Relaxed structures from a DFT study of Ta(CH3O)3 adsorbed on N-terminated ε-TaN(10-11)

They can include metastable forms and reference structures, such as a clean host or a free molecule. Learned potentials proposed many of the starting structures, and made any amorphous part.

A slab (C3H9N48O3Ta49), relaxed in rev-vdW-DF2 with the first 56 atoms held:
112
Lattice="10.7408 0 0 0 10.4199 0 0 0 27.5" pbc="T T F"
N 3.712 1.023 6
N 9.083 3.628 6
N 3.712 6.233 6
N 9.083 8.838 6
Ta 5.541 0 6.553
Ta 0.17 2.605 6.553
Ta 5.541 5.21 6.553
Ta 0.17 7.815 6.553
Ta 2.224 0 6.961
N 7.594 0.559 6.961
Ta 7.594 2.605 6.961
N 2.224 3.164 6.961
Ta 2.224 5.21 6.961
N 7.594 5.769 6.961
Ta 7.594 7.815 6.961
N 2.224 8.374 6.961
Ta 9.648 0 7.369
Ta 4.277 2.605 7.369
Ta 9.648 5.21 7.369
Ta 4.277 7.815 7.369
N 0.735 1.023 7.922
N 6.106 3.628 7.922
N 0.735 6.233 7.922
N 6.106 8.838 7.922
N 5.292 1.023 8.447
N 10.662 3.628 8.447
N 5.292 6.233 8.447
N 10.662 8.838 8.447
Ta 7.12 0 9
Ta 1.75 2.605 9
Ta 7.12 5.21 9
Ta 1.75 7.815 9
Ta 3.803 0 9.408
N 9.174 0.559 9.408
Ta 9.174 2.605 9.408
N 3.803 3.164 9.408
Ta 3.803 5.21 9.408
N 9.174 5.769 9.408
Ta 9.174 7.815 9.408
N 3.803 8.374 9.408
Ta 0.486 0 9.816
Ta 5.857 2.605 9.816
Ta 0.486 5.21 9.816
Ta 5.857 7.815 9.816
N 2.315 1.023 10.369
N 7.685 3.628 10.369
N 2.315 6.233 10.369
N 7.685 8.838 10.369
N 6.872 1.023 10.894
N 1.501 3.628 10.894
N 6.872 6.233 10.894
N 1.501 8.838 10.894
Ta 8.7 0 11.447
Ta 3.33 2.605 11.447
Ta 8.7 5.21 11.447
Ta 3.33 7.815 11.447
N 5.385 8.388 11.817
Ta 5.385 0 11.858
N 0.018 0.552 11.866
Ta 0.019 2.593 11.85
N 5.382 3.162 11.867
Ta 5.389 5.201 11.864
N 0.008 5.758 11.854
Ta 0.021 7.799 11.85
Ta 2.078 0.012 12.275
Ta 7.435 2.605 12.267
Ta 2.066 5.202 12.266
Ta 7.441 7.807 12.255
N 3.896 1.031 12.814
N 9.269 3.621 12.79
N 3.899 6.227 12.817
N 9.282 8.836 12.795
N 8.418 1.004 13.33
N 8.398 6.196 13.344
N 3.039 8.816 13.339
N 3.046 3.612 13.367
Ta 10.351 0.021 13.943
Ta 4.971 2.598 13.946
Ta 10.313 5.22 13.925
Ta 4.972 7.83 13.869
N 1.632 0.607 14.315
Ta 1.486 2.61 14.273
N 6.993 3.203 14.322
Ta 6.844 5.213 14.298
N 1.583 5.784 14.283
Ta 1.493 7.788 14.261
N 7.004 8.391 14.287
Ta 6.891 10.405 14.26
Ta 9.087 2.638 14.598
Ta 9.092 7.843 14.594
Ta 3.64 5.243 14.668
Ta 3.733 10.381 14.667
N 5.399 0.943 15.164
N 10.733 3.592 15.169
N 0.011 8.775 15.162
N 5.388 6.257 15.309
Ta 4.293 7.575 16.491
O 3.133 9.314 16.451
O 3.254 5.811 16.709
H 1.185 5.693 16.983
H 7.665 7.529 17.091
H 1.261 9.919 17.114
H 7.426 9.293 17.414
C 2.119 5.493 17.53
C 2.288 9.847 17.504
O 5.74 8.101 17.578
C 7.132 8.276 17.72
H 2.666 0.418 17.793
H 2.166 4.424 17.785
H 2.311 9.175 18.376
H 2.157 6.1 18.45
H 7.418 8.11 18.77

A slab (C3H9N48O3Ta49), relaxed in rev-vdW-DF2 with the first 56 atoms held:
112
Lattice="10.7408 0 0 0 10.4199 0 0 0 27.5" pbc="T T F"
N 3.712 1.023 6
N 9.083 3.628 6
N 3.712 6.233 6
N 9.083 8.838 6
Ta 5.541 0 6.553
Ta 0.17 2.605 6.553
Ta 5.541 5.21 6.553
Ta 0.17 7.815 6.553
Ta 2.224 0 6.961
N 7.594 0.559 6.961
Ta 7.594 2.605 6.961
N 2.224 3.164 6.961
Ta 2.224 5.21 6.961
N 7.594 5.769 6.961
Ta 7.594 7.815 6.961
N 2.224 8.374 6.961
Ta 9.648 0 7.369
Ta 4.277 2.605 7.369
Ta 9.648 5.21 7.369
Ta 4.277 7.815 7.369
N 0.735 1.023 7.922
N 6.106 3.628 7.922
N 0.735 6.233 7.922
N 6.106 8.838 7.922
N 5.292 1.023 8.447
N 10.662 3.628 8.447
N 5.292 6.233 8.447
N 10.662 8.838 8.447
Ta 7.12 0 9
Ta 1.75 2.605 9
Ta 7.12 5.21 9
Ta 1.75 7.815 9
Ta 3.803 0 9.408
N 9.174 0.559 9.408
Ta 9.174 2.605 9.408
N 3.803 3.164 9.408
Ta 3.803 5.21 9.408
N 9.174 5.769 9.408
Ta 9.174 7.815 9.408
N 3.803 8.374 9.408
Ta 0.486 0 9.816
Ta 5.857 2.605 9.816
Ta 0.486 5.21 9.816
Ta 5.857 7.815 9.816
N 2.315 1.023 10.369
N 7.685 3.628 10.369
N 2.315 6.233 10.369
N 7.685 8.838 10.369
N 6.872 1.023 10.894
N 1.501 3.628 10.894
N 6.872 6.233 10.894
N 1.501 8.838 10.894
Ta 8.7 0 11.447
Ta 3.33 2.605 11.447
Ta 8.7 5.21 11.447
Ta 3.33 7.815 11.447
N 0.01 5.753 11.843
Ta 0.02 7.796 11.849
N 5.397 8.39 11.839
Ta 5.389 0 11.852
N 0.006 0.542 11.863
Ta 0.025 2.579 11.851
N 5.386 3.168 11.853
Ta 5.392 5.211 11.858
Ta 2.057 0.005 12.265
Ta 7.44 2.595 12.272
Ta 2.065 5.2 12.262
Ta 7.452 7.81 12.276
N 3.896 1.028 12.801
N 9.281 3.61 12.789
N 3.891 6.239 12.787
N 9.279 8.824 12.803
N 3.056 3.623 13.343
N 8.436 6.185 13.345
N 3.035 8.832 13.336
N 8.377 0.974 13.361
Ta 4.976 2.642 13.931
Ta 10.364 5.193 13.91
Ta 4.91 7.872 13.875
Ta 10.345 10.399 13.943
N 1.62 0.589 14.318
Ta 1.505 2.601 14.27
N 7.024 3.207 14.33
Ta 6.89 5.214 14.29
N 1.638 5.764 14.337
Ta 1.498 7.784 14.251
N 6.992 8.379 14.289
Ta 6.874 0.015 14.422
Ta 3.704 0.06 14.596
Ta 9.098 2.622 14.598
Ta 3.725 5.285 14.586
Ta 9.104 7.741 14.688
N 0.052 8.77 15.141
N 5.318 1.057 15.159
N 0.009 3.566 15.161
N 5.381 6.286 15.277
Ta 6.508 7.669 16.27
O 6.822 9.727 16.538
O 8.595 7.77 16.682
H 9.125 9.624 17.507
C 6.234 0.015 17.628
H 6.541 1.071 17.592
H 5.132 10.394 17.58
C 9.188 8.551 17.735
H 10.244 8.26 17.816
O 6.033 6.994 17.979
H 4.76 5.387 18.199
H 6.571 9.98 18.574
H 8.659 8.327 18.674
C 5.271 6.154 18.807
H 4.514 6.742 19.349
H 5.923 5.65 19.539

A slab (C3H9N48O3Ta49), relaxed in rev-vdW-DF2 with the first 56 atoms held:
112
Lattice="10.7408 0 0 0 10.4199 0 0 0 27.5" pbc="T T F"
N 3.712 1.023 6
N 9.083 3.628 6
N 3.712 6.233 6
N 9.083 8.838 6
Ta 5.541 0 6.553
Ta 0.17 2.605 6.553
Ta 5.541 5.21 6.553
Ta 0.17 7.815 6.553
Ta 2.224 0 6.961
N 7.594 0.559 6.961
Ta 7.594 2.605 6.961
N 2.224 3.164 6.961
Ta 2.224 5.21 6.961
N 7.594 5.769 6.961
Ta 7.594 7.815 6.961
N 2.224 8.374 6.961
Ta 9.648 0 7.369
Ta 4.277 2.605 7.369
Ta 9.648 5.21 7.369
Ta 4.277 7.815 7.369
N 0.735 1.023 7.922
N 6.106 3.628 7.922
N 0.735 6.233 7.922
N 6.106 8.838 7.922
N 5.292 1.023 8.447
N 10.662 3.628 8.447
N 5.292 6.233 8.447
N 10.662 8.838 8.447
Ta 7.12 0 9
Ta 1.75 2.605 9
Ta 7.12 5.21 9
Ta 1.75 7.815 9
Ta 3.803 0 9.408
N 9.174 0.559 9.408
Ta 9.174 2.605 9.408
N 3.803 3.164 9.408
Ta 3.803 5.21 9.408
N 9.174 5.769 9.408
Ta 9.174 7.815 9.408
N 3.803 8.374 9.408
Ta 0.486 0 9.816
Ta 5.857 2.605 9.816
Ta 0.486 5.21 9.816
Ta 5.857 7.815 9.816
N 2.315 1.023 10.369
N 7.685 3.628 10.369
N 2.315 6.233 10.369
N 7.685 8.838 10.369
N 6.872 1.023 10.894
N 1.501 3.628 10.894
N 6.872 6.233 10.894
N 1.501 8.838 10.894
Ta 8.7 0 11.447
Ta 3.33 2.605 11.447
Ta 8.7 5.21 11.447
Ta 3.33 7.815 11.447
Ta 0.029 2.579 11.85
N 0.007 5.754 11.846
N 0.018 0.54 11.861
N 5.385 3.163 11.859
Ta 5.398 5.2 11.858
Ta 0.009 7.8 11.852
N 5.377 8.368 11.856
Ta 5.394 10.408 11.857
Ta 2.072 0.004 12.267
Ta 7.444 2.611 12.265
Ta 2.059 5.201 12.256
Ta 7.428 7.812 12.291
N 3.907 1.023 12.797
N 9.287 3.615 12.786
N 3.893 6.227 12.786
N 9.259 8.834 12.812
N 8.429 1.016 13.315
N 3.053 3.615 13.323
N 8.426 6.201 13.344
N 3.021 8.815 13.387
Ta 4.969 2.624 13.943
Ta 10.347 5.196 13.922
Ta 4.882 7.803 13.884
Ta 10.361 10.411 13.933
Ta 1.46 7.756 14.228
Ta 6.893 0.072 14.264
N 1.638 0.59 14.324
Ta 1.521 2.607 14.276
N 7.028 3.183 14.335
Ta 6.906 5.196 14.315
N 1.626 5.741 14.332
N 6.938 8.446 14.395
Ta 3.705 0.093 14.624
Ta 9.104 2.632 14.596
Ta 3.704 5.224 14.582
Ta 9.084 7.77 14.675
N 0.056 8.783 15.141
N 5.407 1.008 15.164
N 0.015 3.565 15.169
N 5.337 6.217 15.293
O 4.557 8.797 15.867
Ta 6.556 7.511 16.25
O 8.488 8.036 16.676
H 2.651 9.033 16.735
C 3.624 8.543 16.941
H 3.439 7.461 17.049
H 10.169 8.669 17.669
C 9.287 8.043 17.862
H 4.046 8.95 17.875
H 9.605 7.016 18.102
O 6.245 7.05 18.073
H 8.697 8.457 18.693
C 6.112 6.691 19.417
H 5.637 5.7 19.497
H 7.1 6.648 19.908
H 5.488 7.426 19.953

A slab (C3H9N48O3Ta49), relaxed in rev-vdW-DF2 with the first 56 atoms held:
112
Lattice="10.7408 0 0 0 10.4199 0 0 0 27.5" pbc="T T F"
N 3.712 1.023 6
N 9.083 3.628 6
N 3.712 6.233 6
N 9.083 8.838 6
Ta 5.541 0 6.553
Ta 0.17 2.605 6.553
Ta 5.541 5.21 6.553
Ta 0.17 7.815 6.553
Ta 2.224 0 6.961
N 7.594 0.559 6.961
Ta 7.594 2.605 6.961
N 2.224 3.164 6.961
Ta 2.224 5.21 6.961
N 7.594 5.769 6.961
Ta 7.594 7.815 6.961
N 2.224 8.374 6.961
Ta 9.648 0 7.369
Ta 4.277 2.605 7.369
Ta 9.648 5.21 7.369
Ta 4.277 7.815 7.369
N 0.735 1.023 7.922
N 6.106 3.628 7.922
N 0.735 6.233 7.922
N 6.106 8.838 7.922
N 5.292 1.023 8.447
N 10.662 3.628 8.447
N 5.292 6.233 8.447
N 10.662 8.838 8.447
Ta 7.12 0 9
Ta 1.75 2.605 9
Ta 7.12 5.21 9
Ta 1.75 7.815 9
Ta 3.803 0 9.408
N 9.174 0.559 9.408
Ta 9.174 2.605 9.408
N 3.803 3.164 9.408
Ta 3.803 5.21 9.408
N 9.174 5.769 9.408
Ta 9.174 7.815 9.408
N 3.803 8.374 9.408
Ta 0.486 0 9.816
Ta 5.857 2.605 9.816
Ta 0.486 5.21 9.816
Ta 5.857 7.815 9.816
N 2.315 1.023 10.369
N 7.685 3.628 10.369
N 2.315 6.233 10.369
N 7.685 8.838 10.369
N 6.872 1.023 10.894
N 1.501 3.628 10.894
N 6.872 6.233 10.894
N 1.501 8.838 10.894
Ta 8.7 0 11.447
Ta 3.33 2.605 11.447
Ta 8.7 5.21 11.447
Ta 3.33 7.815 11.447
N 0.026 0.576 11.839
N 5.381 8.358 11.843
Ta 5.391 10.401 11.849
Ta 0.018 2.605 11.852
N 5.376 3.147 11.863
Ta 5.395 5.184 11.851
N 0.016 5.773 11.853
Ta 0.022 7.816 11.858
Ta 7.427 2.61 12.265
Ta 2.07 5.2 12.272
Ta 7.436 7.805 12.262
Ta 2.081 10.415 12.276
N 3.909 1.009 12.803
N 9.266 3.633 12.801
N 3.911 6.215 12.789
N 9.262 8.844 12.787
N 8.406 1.018 13.336
N 8.426 6.228 13.343
N 3.066 8.79 13.345
N 3.006 3.579 13.361
Ta 10.281 0.057 13.875
Ta 4.974 2.584 13.943
Ta 10.347 5.247 13.931
Ta 4.994 7.798 13.91
N 1.622 0.564 14.289
N 6.991 3.194 14.318
Ta 6.876 5.206 14.27
N 1.654 5.813 14.33
Ta 1.52 7.819 14.29
N 7.009 8.369 14.337
Ta 6.868 10.388 14.251
Ta 1.504 2.62 14.422
Ta 9.074 2.665 14.596
Ta 3.728 5.227 14.598
Ta 9.096 7.89 14.586
Ta 3.734 10.346 14.688
N 5.423 0.955 15.141
N 10.688 3.663 15.159
N 5.379 6.171 15.161
N 0.01 8.891 15.278
Ta 1.138 10.275 16.27
O 1.454 1.913 16.537
O 3.225 10.375 16.682
H 3.758 1.81 17.504
C 0.869 2.622 17.628
H 10.507 2.585 17.582
H 1.178 3.677 17.592
C 3.818 0.737 17.735
H 4.873 0.444 17.818
O 0.663 9.61 17.983
H 10.114 8.021 18.23
H 1.205 2.166 18.573
H 3.287 0.516 18.673
C 10.645 8.783 18.827
H 9.904 9.383 19.379
H 0.562 8.274 19.549

A slab (C3H9N48O3Ta49), relaxed in rev-vdW-DF2 with the first 56 atoms held:
112
Lattice="10.7408 0 0 0 10.4199 0 0 0 27.5" pbc="T T F"
N 3.712 1.023 6
N 9.083 3.628 6
N 3.712 6.233 6
N 9.083 8.838 6
Ta 5.541 0 6.553
Ta 0.17 2.605 6.553
Ta 5.541 5.21 6.553
Ta 0.17 7.815 6.553
Ta 2.224 0 6.961
N 7.594 0.559 6.961
Ta 7.594 2.605 6.961
N 2.224 3.164 6.961
Ta 2.224 5.21 6.961
N 7.594 5.769 6.961
Ta 7.594 7.815 6.961
N 2.224 8.374 6.961
Ta 9.648 0 7.369
Ta 4.277 2.605 7.369
Ta 9.648 5.21 7.369
Ta 4.277 7.815 7.369
N 0.735 1.023 7.922
N 6.106 3.628 7.922
N 0.735 6.233 7.922
N 6.106 8.838 7.922
N 5.292 1.023 8.447
N 10.662 3.628 8.447
N 5.292 6.233 8.447
N 10.662 8.838 8.447
Ta 7.12 0 9
Ta 1.75 2.605 9
Ta 7.12 5.21 9
Ta 1.75 7.815 9
Ta 3.803 0 9.408
N 9.174 0.559 9.408
Ta 9.174 2.605 9.408
N 3.803 3.164 9.408
Ta 3.803 5.21 9.408
N 9.174 5.769 9.408
Ta 9.174 7.815 9.408
N 3.803 8.374 9.408
Ta 0.486 0 9.816
Ta 5.857 2.605 9.816
Ta 0.486 5.21 9.816
Ta 5.857 7.815 9.816
N 2.315 1.023 10.369
N 7.685 3.628 10.369
N 2.315 6.233 10.369
N 7.685 8.838 10.369
N 6.872 1.023 10.894
N 1.501 3.628 10.894
N 6.872 6.233 10.894
N 1.501 8.838 10.894
Ta 8.7 0 11.447
Ta 3.33 2.605 11.447
Ta 8.7 5.21 11.447
Ta 3.33 7.815 11.447
N 0.01 5.753 11.843
Ta 0.02 7.796 11.849
N 5.397 8.39 11.839
Ta 5.389 0 11.852
N 0.006 0.542 11.863
Ta 0.025 2.579 11.851
N 5.386 3.168 11.853
Ta 5.392 5.211 11.858
Ta 2.057 0.005 12.265
Ta 7.44 2.595 12.272
Ta 2.065 5.2 12.262
Ta 7.452 7.81 12.276
N 3.896 1.028 12.801
N 9.281 3.61 12.789
N 3.891 6.239 12.787
N 9.279 8.824 12.803
N 3.056 3.623 13.343
N 8.436 6.185 13.345
N 3.035 8.833 13.336
N 8.377 0.974 13.361
Ta 4.976 2.642 13.931
Ta 10.364 5.193 13.91
Ta 4.91 7.872 13.875
Ta 10.345 10.399 13.943
N 1.62 0.589 14.318
Ta 1.505 2.601 14.27
N 7.024 3.207 14.33
Ta 6.89 5.214 14.29
N 1.638 5.764 14.337
Ta 1.498 7.784 14.251
N 6.993 8.379 14.289
Ta 6.874 0.015 14.422
Ta 3.704 0.06 14.596
Ta 9.098 2.622 14.598
Ta 3.725 5.285 14.586
Ta 9.104 7.741 14.688
N 0.052 8.77 15.141
N 5.318 1.058 15.159
N 0.009 3.566 15.161
N 5.381 6.286 15.278
Ta 6.508 7.67 16.27
O 6.823 9.728 16.538
O 8.595 7.77 16.682
H 9.128 9.626 17.503
C 6.237 0.016 17.628
H 6.544 1.072 17.591
H 5.135 10.397 17.582
C 9.188 8.553 17.735
H 10.243 8.259 17.817
O 6.029 7.003 17.981
H 4.744 5.408 18.217
H 6.574 9.981 18.573
H 8.657 8.333 18.673
C 5.265 6.175 18.818
H 4.516 6.772 19.361
H 5.917 5.67 19.549
